Relaxed structures: Pnma Pt2Ge3(100) on Pnma NiSi(011)

3 cells of Pt2Ge3(100) on 2 of NiSi(011), with [001] along [01-1]; the film is strained by +4.5% and −0.8% in the plane and −1.4% along its normal. The learned potential PET-MAD placed the film on the substrate, for up to three pairs of terminations. DFT then relaxed up to 6 Å on each side of the interface, with the rest of the substrate held and the rest of the film rigid, and the same atoms of each slab alone.

The interface (36 Ge, 40 Ni, 24 Pt and 40 Si atoms), relaxed in r2SCAN+rVV10:
140
Lattice="0 6.486 0 -10.218 0 0 0 0 43.2" pbc="T T F"
Si -9.343 1.439 6.984
Si -4.234 1.439 6.984
Si -8.537 4.678 6.975
Si -3.428 4.678 6.975
Ni -7.664 0.145 7.707
Ni -2.555 0.145 7.707
Ni -5.11 3.39 7.706
Ni -0.001 3.39 7.706
Ni -10.148 5.998 7.946
Ni -5.039 5.998 7.946
Ni -7.732 2.756 7.953
Ni -2.623 2.756 7.953
Si -6.041 1.446 8.629
Si -0.932 1.446 8.629
Si -6.731 4.692 8.626
Si -1.622 4.692 8.626
Si -9.281 2.918 9.691
Si -4.172 2.918 9.691
Si -8.6 6.159 9.69
Si -3.491 6.159 9.69
Ni -7.611 1.607 10.424
Ni -2.502 1.607 10.424
Ni -5.161 4.851 10.425
Ni -0.052 4.851 10.425
Ni -10.191 1.036 10.751
Ni -5.082 1.036 10.751
Ni -7.689 4.28 10.755
Ni -2.58 4.28 10.755
Si -6.03 2.966 11.536
Si -0.921 2.966 11.536
Si -6.741 6.21 11.534
Si -1.632 6.21 11.534
Si -8.578 1.331 12.477
Si -3.469 1.331 12.477
Si -9.304 4.574 12.477
Si -4.195 4.574 12.477
Ni -5.15 0.033 13.253
Ni -0.041 0.033 13.253
Ni -7.622 3.276 13.253
Ni -2.513 3.276 13.253
Ni -10.177 2.69 13.604
Ni -5.068 2.69 13.604
Ni -7.705 5.933 13.604
Ni -2.595 5.933 13.604
Si -6.749 1.392 14.38
Si -1.64 1.392 14.38
Si -6.023 4.635 14.38
Si -0.914 4.635 14.38
Si -3.483 3.009 15.332
Si -4.169 6.265 15.343
Si -8.568 3.009 15.354
Si -9.316 6.254 15.355
Ni -5.133 1.694 16.14
Ni -7.616 4.967 16.123
Ni -2.515 4.955 16.114
Ni -0.028 1.68 16.158
Ni -7.69 1.127 16.423
Ni -10.176 4.374 16.398
Ni -2.601 1.125 16.486
Ni -5.048 4.363 16.457
Si -1.659 3.075 17.096
Si -6.698 3.055 17.247
Si -5.97 6.309 17.203
Si -1.012 6.244 17.397
Si -9.322 1.272 18.224
Si -8.649 4.613 18.166
Si -3.435 4.602 18.28
Si -4.221 1.327 18.374
Ni -0.071 3.228 18.686
Ni -7.592 0.058 18.775
Ni -5.154 3.318 19.023
Ni -2.496 2.553 19.056
Ni -7.757 2.665 19.168
Ni -5.044 5.912 19.24
Ni -2.481 6.483 19.324
Ni -10.153 5.923 19.459
Si -6.884 4.758 19.82
Si -1.579 4.432 20.018
Si -6.198 1.265 20.177
Si -0.738 1.497 20.183
Pt -9.784 3.623 21.158
Pt -3.508 3.716 21.18
Pt -6.413 3.269 21.452
Ge -3.128 6.097 21.828
Ge -9.898 6.03 21.981
Ge -6.415 6.071 22.182
Ge -1.533 2.804 22.577
Ge -8.279 2.685 22.869
Ge -4.732 2.673 23.052
Pt -1.468 0.382 23.582
Pt -8.303 0.341 23.679
Pt -4.583 0.307 23.726
Ge -8.203 4.434 24.648
Ge -1.382 4.481 24.552
Ge -4.734 4.45 24.727
Ge -6.482 1.266 25.247
Ge -9.952 1.328 25.28
Ge -3.013 1.337 25.371
Pt -6.503 3.622 26.332
Pt -9.95 3.659 26.302
Pt -2.98 3.669 26.345
Pt -8.18 6.234 26.564
Pt -4.774 6.234 26.564
Pt -1.368 6.234 26.564
Ge -8.179 2.079 27.582
Ge -4.773 2.079 27.582
Ge -1.367 2.079 27.582
Ge -9.883 5.46 28.265
Ge -6.477 5.46 28.265
Ge -3.071 5.46 28.265
Pt -9.883 3.041 29.208
Pt -6.477 3.041 29.208
Pt -3.071 3.041 29.208
Ge -9.885 0.677 30.146
Ge -6.479 0.677 30.146
Ge -3.073 0.677 30.146
Ge -8.18 3.92 30.817
Ge -4.774 3.92 30.817
Ge -1.368 3.92 30.817
Pt -8.181 6.281 31.733
Pt -4.775 6.281 31.733
Pt -1.369 6.281 31.733
Ge -8.175 2.222 32.705
Ge -4.769 2.222 32.705
Ge -1.363 2.222 32.705
Ge -9.88 5.342 33.407
Ge -6.474 5.342 33.407
Ge -3.068 5.342 33.407
Pt -9.879 3.038 34.448
Pt -6.473 3.038 34.448
Pt -3.067 3.038 34.448
Pt -8.176 0.453 34.579
Pt -4.77 0.453 34.579
Pt -1.364 0.453 34.579
Ge -8.176 4.535 35.658
Ge -4.77 4.535 35.658
Ge -1.364 4.535 35.658
Ge -9.878 1.245 36.276
Ge -6.472 1.245 36.276
Ge -3.066 1.245 36.276

The strained slab of Pnma Pt2Ge3(100) alone (36 Ge and 24 Pt atoms), relaxed in r2SCAN+rVV10:
60
Lattice="0 6.486 0 -10.218 0 0 0 0 28" pbc="T T F"
Pt -9.877 3.685 6.582
Pt -6.442 3.683 6.58
Pt -3.06 3.687 6.584
Ge -9.871 5.972 7.228
Ge -6.455 5.971 7.22
Ge -3.055 5.974 7.228
Ge -8.16 2.664 7.901
Ge -4.752 2.663 7.926
Ge -1.359 2.669 7.921
Pt -8.159 0.33 8.841
Pt -4.763 0.33 8.853
Pt -1.349 0.335 8.853
Ge -8.162 4.391 9.785
Ge -4.756 4.394 9.796
Ge -1.353 4.396 9.796
Ge -9.858 1.317 10.495
Ge -6.467 1.318 10.499
Ge -3.055 1.311 10.502
Pt -9.863 3.661 11.516
Pt -6.463 3.661 11.518
Pt -3.054 3.656 11.521
Pt -8.164 6.237 11.738
Pt -4.758 6.237 11.738
Pt -1.351 6.237 11.738
Ge -8.163 2.082 12.756
Ge -4.757 2.082 12.756
Ge -1.351 2.082 12.756
Ge -9.867 5.463 13.439
Ge -6.461 5.463 13.439
Ge -3.055 5.463 13.439
Pt -9.867 3.043 14.382
Pt -6.46 3.043 14.382
Pt -3.054 3.043 14.382
Ge -9.869 0.68 15.32
Ge -6.463 0.68 15.32
Ge -3.057 0.68 15.32
Ge -8.164 3.923 15.992
Ge -4.758 3.923 15.992
Ge -1.352 3.923 15.992
Pt -8.165 6.283 16.908
Pt -4.759 6.283 16.908
Pt -1.353 6.283 16.908
Ge -8.159 2.224 17.88
Ge -4.753 2.224 17.88
Ge -1.347 2.224 17.88
Ge -9.864 5.345 18.582
Ge -6.458 5.345 18.582
Ge -3.052 5.345 18.582
Pt -9.862 3.04 19.623
Pt -6.456 3.04 19.623
Pt -3.05 3.04 19.623
Pt -8.16 0.455 19.754
Pt -4.754 0.455 19.754
Pt -1.348 0.455 19.754
Ge -8.16 4.537 20.832
Ge -4.754 4.537 20.832
Ge -1.348 4.537 20.832
Ge -9.862 1.247 21.451
Ge -6.456 1.247 21.451
Ge -3.05 1.247 21.451

The interface (36 Ge, 40 Ni, 24 Pt and 40 Si atoms), relaxed in r2SCAN+rVV10:
140
Lattice="0 6.486 0 -10.218 0 0 0 0 43.2" pbc="T T F"
Si -8.537 4.678 7.046
Si -3.428 4.678 7.046
Si -9.343 1.439 7.055
Si -4.234 1.439 7.055
Ni -7.664 0.145 7.778
Ni -2.555 0.145 7.778
Ni -5.11 3.39 7.777
Ni -0.001 3.39 7.777
Ni -7.732 2.756 8.024
Ni -2.623 2.756 8.024
Ni -10.148 5.998 8.017
Ni -5.039 5.998 8.017
Si -6.041 1.446 8.7
Si -0.932 1.446 8.7
Si -6.731 4.692 8.697
Si -1.622 4.692 8.697
Si -9.281 2.918 9.762
Si -4.172 2.918 9.762
Si -8.6 6.159 9.761
Si -3.491 6.159 9.761
Ni -7.611 1.607 10.495
Ni -2.502 1.607 10.495
Ni -5.161 4.851 10.496
Ni -0.052 4.851 10.496
Ni -10.191 1.036 10.822
Ni -5.082 1.036 10.822
Ni -7.689 4.28 10.826
Ni -2.58 4.28 10.826
Si -6.03 2.966 11.607
Si -0.921 2.966 11.607
Si -6.741 6.21 11.605
Si -1.632 6.21 11.605
Si -8.578 1.331 12.548
Si -3.469 1.331 12.548
Si -9.304 4.574 12.548
Si -4.195 4.574 12.548
Ni -5.15 0.033 13.324
Ni -0.041 0.033 13.324
Ni -7.622 3.276 13.324
Ni -2.513 3.276 13.324
Ni -10.177 2.69 13.675
Ni -5.068 2.69 13.675
Ni -7.705 5.933 13.675
Ni -2.595 5.933 13.675
Si -6.749 1.392 14.451
Si -1.64 1.392 14.451
Si -6.023 4.635 14.451
Si -0.914 4.635 14.451
Si -8.582 3.01 15.414
Si -3.459 3.016 15.422
Si -9.32 6.263 15.417
Si -4.189 6.265 15.422
Ni -5.14 1.722 16.211
Ni -0.036 1.713 16.22
Ni -2.51 4.949 16.204
Ni -7.642 4.957 16.182
Ni -7.705 1.116 16.507
Ni -2.587 1.129 16.525
Ni -10.18 4.368 16.516
Ni -5.069 4.373 16.496
Si -6.777 3.074 17.297
Si -1.622 3.059 17.337
Si -6.029 6.306 17.289
Si -0.907 6.306 17.322
Si -9.271 1.421 18.308
Si -4.155 1.428 18.319
Si -3.474 4.648 18.302
Si -8.593 4.662 18.291
Ni -5.2 3.37 18.933
Ni -7.599 0.104 19.043
Ni -2.454 0.108 19.028
Ni -0.034 3.314 19.077
Ni -5.083 5.983 19.311
Ni -2.55 2.709 19.414
Ni -7.741 2.838 19.36
Ni -10.135 6.04 19.386
Si -6.025 1.514 19.981
Si -1.63 4.674 19.967
Si -0.899 1.445 20.342
Si -6.522 4.563 20.446
Ge -8.367 6.172 21.192
Ge -4.347 5.89 21.459
Ge -8.983 2.732 21.552
Ge -2.837 2.54 21.84
Ge -0.852 5.537 22.027
Ge -5.962 2.135 22.268
Pt -0.797 1.359 22.84
Pt -6.082 4.576 22.899
Pt -8.997 4.747 23.069
Pt -2.989 4.745 23.088
Pt -7.911 0.976 23.282
Pt -4.126 0.936 23.388
Ge -0.839 3.475 24.091
Ge -7.718 3.113 24.47
Ge -4.295 3.165 24.471
Ge -6.05 0.147 24.89
Ge -2.27 0.2 24.92
Ge -9.638 0.197 24.961
Pt -9.436 4.287 25.894
Pt -6.009 4.264 25.857
Pt -2.495 4.283 25.876
Ge -9.387 1.908 26.815
Ge -5.981 1.908 26.815
Ge -2.575 1.908 26.815
Ge -7.686 5.151 27.483
Ge -4.28 5.151 27.483
Ge -0.875 5.151 27.483
Pt -7.684 1.028 28.422
Pt -4.278 1.028 28.422
Pt -0.872 1.028 28.422
Ge -7.684 3.448 29.364
Ge -4.278 3.448 29.364
Ge -0.872 3.448 29.364
Ge -9.387 0.065 30.047
Ge -5.981 0.065 30.047
Ge -2.575 0.065 30.047
Pt -9.387 4.221 31.066
Pt -5.981 4.221 31.066
Pt -2.575 4.221 31.066
Pt -7.685 1.643 31.304
Pt -4.279 1.643 31.304
Pt -0.873 1.643 31.304
Ge -7.681 5.781 32.298
Ge -4.274 5.781 32.298
Ge -0.868 5.781 32.298
Ge -9.387 2.407 32.997
Ge -5.981 2.407 32.997
Ge -2.575 2.407 32.997
Pt -9.386 4.843 33.967
Pt -5.98 4.843 33.967
Pt -2.574 4.843 33.967
Ge -9.387 0.707 34.879
Ge -5.981 0.707 34.879
Ge -2.575 0.707 34.879
Ge -7.683 4.003 35.584
Ge -4.277 4.003 35.584
Ge -0.871 4.003 35.584
Pt -7.684 1.707 36.207
Pt -4.277 1.707 36.207
Pt -0.871 1.707 36.207

The strained slab of Pnma Pt2Ge3(100) alone (36 Ge and 24 Pt atoms), relaxed in r2SCAN+rVV10:
60
Lattice="0 6.486 0 -10.218 0 0 0 0 28" pbc="T T F"
Ge -7.701 5.674 6.523
Ge -4.295 5.674 6.523
Ge -0.889 5.674 6.523
Ge -9.404 2.472 7.283
Ge -5.998 2.472 7.283
Ge -2.592 2.472 7.283
Pt -9.403 4.933 8.239
Pt -5.997 4.933 8.239
Pt -2.591 4.933 8.239
Pt -7.701 0.964 8.402
Pt -4.295 0.964 8.402
Pt -0.889 0.964 8.402
Ge -7.701 3.324 9.473
Ge -4.295 3.324 9.473
Ge -0.889 3.324 9.473
Ge -9.404 0.146 10.173
Ge -5.998 0.146 10.173
Ge -2.592 0.146 10.173
Pt -9.404 4.242 11.123
Pt -5.998 4.242 11.123
Pt -2.592 4.242 11.123
Ge -9.403 1.903 12.034
Ge -5.997 1.903 12.034
Ge -2.591 1.903 12.034
Ge -7.702 5.145 12.702
Ge -4.296 5.145 12.702
Ge -0.89 5.145 12.702
Pt -7.7 1.023 13.641
Pt -4.294 1.023 13.641
Pt -0.888 1.023 13.641
Ge -7.699 3.443 14.584
Ge -4.293 3.443 14.584
Ge -0.888 3.443 14.584
Ge -9.403 0.06 15.267
Ge -5.997 0.06 15.267
Ge -2.591 0.06 15.267
Pt -9.403 4.216 16.286
Pt -5.997 4.216 16.286
Pt -2.591 4.216 16.286
Pt -7.7 1.638 16.523
Pt -4.295 1.638 16.523
Pt -0.888 1.638 16.523
Ge -7.696 5.775 17.517
Ge -4.29 5.775 17.517
Ge -0.884 5.775 17.517
Ge -9.402 2.401 18.217
Ge -5.997 2.401 18.217
Ge -2.591 2.401 18.217
Pt -9.402 4.837 19.186
Pt -5.996 4.837 19.186
Pt -2.59 4.837 19.186
Ge -9.403 0.701 20.098
Ge -5.997 0.701 20.098
Ge -2.591 0.701 20.098
Ge -7.699 3.997 20.803
Ge -4.293 3.997 20.803
Ge -0.887 3.997 20.803
Pt -7.699 1.701 21.426
Pt -4.293 1.701 21.426
Pt -0.887 1.701 21.426
